Relaxed structures: R-3c Ga2O3(01-12) on Cmc21 Zn2PN3(100)

1 cell of Ga2O3(01-12) on 1 of Zn2PN3(100), with [2-1-10] along [001]; the film is strained by +2.2% and −1.3% in the plane and −0.2% along its normal. The learned potential PET-MAD placed the film on the substrate, for up to three pairs of terminations. DFT then relaxed up to 6 Å on each side of the interface, with the rest of the substrate held and the rest of the film rigid, and the same atoms of each slab alone.

The interface (20 Ga, 24 N, 30 O, 8 P and 16 Zn atoms), relaxed in r2SCAN+rVV10:
98
Lattice="4.9199 0 0 0 5.4378 0 0 0 50.4" pbc="T T F"
N 1.987 1.644 7.697
N 4.447 3.795 7.698
Zn 0.092 1.952 7.784
Zn 2.554 3.486 7.786
P 2.394 0.882 9.048
P 4.854 4.558 9.048
N 4.109 0.652 9.067
N 1.65 4.788 9.068
N 1.997 1.648 10.426
N 4.457 3.79 10.425
Zn 0.005 1.855 10.649
Zn 2.465 3.583 10.649
Zn 2.457 0.866 12.198
Zn 4.915 4.571 12.199
N 4.45 1.066 12.403
N 1.99 4.371 12.403
P 4.857 1.851 13.747
N 1.639 2.075 13.747
N 4.099 3.363 13.747
P 2.397 3.587 13.747
N 4.45 1.066 15.09
N 1.99 4.371 15.09
Zn 2.459 0.866 15.28
Zn 4.919 4.572 15.28
Zn 4.919 1.853 16.867
Zn 2.459 3.584 16.867
N 1.99 1.653 17.057
N 4.45 3.785 17.057
N 4.099 0.644 18.401
P 2.397 0.868 18.401
P 4.857 4.57 18.401
N 1.639 4.794 18.401
N 1.987 1.658 19.744
N 4.446 3.782 19.747
Zn 4.918 1.853 19.932
Zn 2.456 3.588 19.947
Zn 2.466 0.864 21.508
Zn 4.914 4.569 21.517
N 4.449 1.059 21.698
N 1.984 4.381 21.727
N 1.655 2.063 23.025
N 4.08 3.339 23.046
P 4.878 1.826 23.052
P 2.377 3.573 23.067
N 4.554 1.015 24.378
N 1.906 4.343 24.42
Zn 2.468 0.851 24.549
Zn 4.851 4.479 24.508
O 2.844 1.96 26.137
O 3.908 4.672 26.197
Ga 4.6 1.196 26.418
Ga 2.212 3.825 26.372
O 0.65 2.723 27.091
O 1.217 5.435 27.088
Ga 2.159 1.469 27.937
Ga 4.625 4.208 27.937
O 3.89 0.725 28.294
O 2.899 3.416 28.292
O 1.404 1.64 29.681
O 0.456 4.361 29.68
Ga 4.612 0.867 30.04
Ga 2.169 3.58 30.03
O 3.655 2.37 30.796
O 3.124 5.09 30.789
Ga 2.165 1.16 31.537
Ga 4.614 3.878 31.536
O 0.449 0.379 31.876
O 1.411 3.099 31.876
O 2.909 1.317 33.303
O 3.871 4.036 33.301
Ga 4.626 0.536 33.641
Ga 2.155 3.256 33.641
O 0.667 2.042 34.4
O 1.194 4.76 34.401
Ga 2.154 0.828 35.158
Ga 4.625 3.548 35.159
O 3.871 0.049 35.498
O 2.909 2.767 35.498
O 1.411 0.986 36.923
O 0.449 3.705 36.925
Ga 4.615 0.206 37.263
Ga 2.166 2.924 37.263
O 3.654 1.71 38.023
O 3.127 4.43 38.021
Ga 2.167 0.502 38.769
Ga 4.612 3.221 38.768
O 1.401 2.437 39.145
O 0.462 5.155 39.146
O 2.935 0.639 40.492
O 3.846 3.358 40.492
Ga 2.118 2.597 40.928
Ga 4.663 5.317 40.928
O 0.663 1.393 41.742
O 1.199 4.11 41.743
Ga 2.313 0.22 42.295
Ga 4.468 2.939 42.295
O 2.908 2.014 42.712
O 3.873 4.733 42.711

The strained slab of R-3c Ga2O3(01-12) alone (20 Ga and 30 O atoms), relaxed in r2SCAN+rVV10:
50
Lattice="4.9199 0 0 0 5.4378 0 0 0 30.24" pbc="T T F"
O 2.906 2.067 6.828
O 3.856 4.786 6.828
Ga 4.461 1.138 7.234
Ga 2.3 3.857 7.233
O 0.654 2.689 7.784
O 1.188 5.408 7.785
Ga 2.111 1.482 8.597
Ga 4.651 4.201 8.596
O 3.838 0.731 9.041
O 2.923 3.451 9.041
O 1.392 1.645 10.376
O 0.449 4.363 10.376
Ga 4.604 0.864 10.76
Ga 2.158 3.583 10.76
O 3.645 2.369 11.519
O 3.117 5.088 11.518
Ga 2.156 1.159 12.25
Ga 4.605 3.877 12.249
O 0.44 0.377 12.589
O 1.402 3.097 12.589
O 2.9 1.315 14.015
O 3.862 4.034 14.014
Ga 4.617 0.535 14.354
Ga 2.146 3.254 14.354
O 0.658 2.041 15.112
O 1.185 4.758 15.114
Ga 2.145 0.827 15.871
Ga 4.616 3.547 15.872
O 3.862 0.047 16.211
O 2.9 2.765 16.211
O 1.402 0.984 17.636
O 0.44 3.703 17.637
Ga 4.606 0.205 17.976
Ga 2.157 2.923 17.976
O 3.645 1.708 18.736
O 3.118 4.428 18.734
Ga 2.158 0.5 19.482
Ga 4.603 3.219 19.481
O 1.392 2.436 19.858
O 0.452 5.154 19.858
O 2.926 0.638 21.205
O 3.837 3.357 21.204
Ga 2.109 2.596 21.641
Ga 4.654 5.316 21.641
O 0.654 1.391 22.454
O 1.19 4.109 22.456
Ga 2.304 0.219 23.008
Ga 4.459 2.938 23.008
O 2.899 2.012 23.425
O 3.865 4.732 23.423
